Relaxed structures: I4/mcm Zr2Ni(101) on Fm-3m Cu(100)

2 cells of Zr2Ni(101) on 8 of Cu(100), with [11-1] along [011]; the film is strained by −0.9% and −4.0% in the plane and +3.0% along its normal. The learned potential PET-MAD placed the film on the substrate, for up to three pairs of terminations. DFT then relaxed up to 6 Å on each side of the interface, with the rest of the substrate held and the rest of the film rigid, and the same atoms of each slab alone.

The interface (56 Cu, 12 Ni and 24 Zr atoms), relaxed in r2SCAN+rVV10:
92
Lattice="-5.0479 0 0 -2.5239 -10.0957 0 0 0 38.4" pbc="T T F"
Cu -5.048 -7.573 7.521
Cu -2.524 -7.573 7.521
Cu -5.048 -5.049 7.521
Cu -2.524 -5.049 7.521
Cu -5.048 -2.525 7.521
Cu -2.524 -2.525 7.521
Cu -2.524 -0.001 7.521
Cu 0 -0.001 7.521
Cu -6.311 -8.835 9.239
Cu -3.787 -8.835 9.239
Cu -6.311 -6.311 9.239
Cu -3.787 -6.311 9.239
Cu -3.787 -3.787 9.239
Cu -1.263 -3.787 9.239
Cu -3.787 -1.263 9.239
Cu -1.263 -1.263 9.239
Cu -5.047 -7.571 11.017
Cu -2.523 -7.571 11.017
Cu -5.047 -5.047 11.017
Cu -2.523 -5.047 11.017
Cu -5.047 -2.523 11.017
Cu -2.523 -2.523 11.017
Cu -2.523 0.001 11.017
Cu 0.001 0.001 11.017
Cu -6.31 -8.834 12.771
Cu -3.786 -8.834 12.771
Cu -6.31 -6.31 12.771
Cu -3.786 -6.31 12.771
Cu -3.786 -3.786 12.771
Cu -1.262 -3.786 12.771
Cu -3.786 -1.262 12.771
Cu -1.262 -1.262 12.771
Cu -7.555 -10.079 14.536
Cu -5.056 -10.089 14.545
Cu -5.076 -7.604 14.531
Cu -2.55 -7.606 14.527
Cu -5.057 -5.027 14.578
Cu -2.522 -5.03 14.557
Cu -5.016 -2.527 14.557
Cu -2.505 -2.513 14.561
Cu -6.354 -6.377 16.234
Cu -3.803 -6.375 16.25
Cu -1.184 -1.221 16.255
Cu -6.38 -8.866 16.438
Cu -3.873 -8.864 16.361
Cu -3.728 -3.759 16.354
Cu -1.27 -3.709 16.403
Cu -3.735 -1.192 16.353
Cu -5.091 -5.087 17.914
Cu -2.567 -5.306 18.009
Cu -5.111 -7.458 18.06
Cu -4.787 -2.468 18.148
Cu -2.317 -2.026 18.151
Cu -0.338 -0.065 18.231
Cu -2.598 -7.771 18.289
Cu -1.387 -3.788 19.449
Zr -5.438 -9.648 19.503
Ni -3.983 -7.145 20.2
Zr -3.945 -4.379 20.151
Ni -2.942 -2.102 20.447
Zr -6.448 -6.412 20.453
Zr -0.381 -1.46 20.601
Zr -2.862 -8.841 21.808
Ni -5.388 -8.126 22.177
Zr -1.512 -3.828 22.193
Ni -4.072 -3.064 22.488
Zr -2.806 -0.641 22.597
Zr -3.968 -5.854 22.748
Zr -6.546 -6.5 24.1
Zr -5.358 -1.341 24.108
Ni -6.542 -9.142 24.396
Ni -5.28 -4.08 24.499
Zr -3.995 -8.406 24.774
Zr -2.773 -3.352 24.867
Zr -4.003 -5.752 26.191
Zr -2.741 -0.704 26.191
Ni -2.735 -10.072 26.54
Ni -1.472 -5.024 26.54
Zr -6.49 -7.725 26.903
Zr -5.228 -2.677 26.903
Zr -3.987 -8.368 28.336
Zr -2.725 -3.32 28.336
Ni -2.658 -5.995 28.651
Ni -1.396 -0.947 28.651
Zr -5.209 -5.292 28.994
Zr -3.947 -0.244 28.994
Zr -6.489 -7.741 30.355
Zr -5.228 -2.693 30.355
Ni -3.935 -7.111 30.631
Ni -2.673 -2.063 30.631
Zr -3.973 -9.824 30.979
Zr -2.711 -4.777 30.979

The strained slab of I4/mcm Zr2Ni(101) alone (12 Ni and 24 Zr atoms), relaxed in r2SCAN+rVV10:
36
Lattice="-5.0479 0 0 -2.5239 -10.0957 0 0 0 24" pbc="T T F"
Zr -5.279 -9.331 6.481
Zr -4.017 -4.283 6.481
Ni -4.084 -7.053 6.836
Ni -2.822 -2.005 6.836
Zr -6.591 -6.402 7.117
Zr -5.329 -1.354 7.117
Zr -2.82 -8.856 8.512
Zr -1.558 -3.808 8.512
Ni -5.382 -8.136 8.809
Ni -4.12 -3.088 8.809
Zr -4.06 -5.771 9.15
Zr -2.798 -0.723 9.15
Zr -6.601 -6.464 10.593
Zr -5.339 -1.417 10.593
Ni -6.546 -9.148 10.95
Ni -5.284 -4.1 10.95
Zr -4.023 -8.415 11.307
Zr -2.761 -3.368 11.307
Zr -4.011 -5.763 12.683
Zr -2.749 -0.715 12.683
Ni -2.743 -10.082 13.033
Ni -1.481 -5.035 13.033
Zr -6.498 -7.735 13.396
Zr -5.236 -2.687 13.396
Zr -3.995 -8.379 14.829
Zr -2.733 -3.331 14.829
Ni -2.666 -6.005 15.144
Ni -1.404 -0.957 15.144
Zr -5.217 -5.303 15.487
Zr -3.955 -0.255 15.487
Zr -6.498 -7.751 16.848
Zr -5.236 -2.703 16.848
Ni -3.943 -7.122 17.124
Ni -2.681 -2.074 17.124
Zr -3.981 -9.835 17.472
Zr -2.719 -4.787 17.472
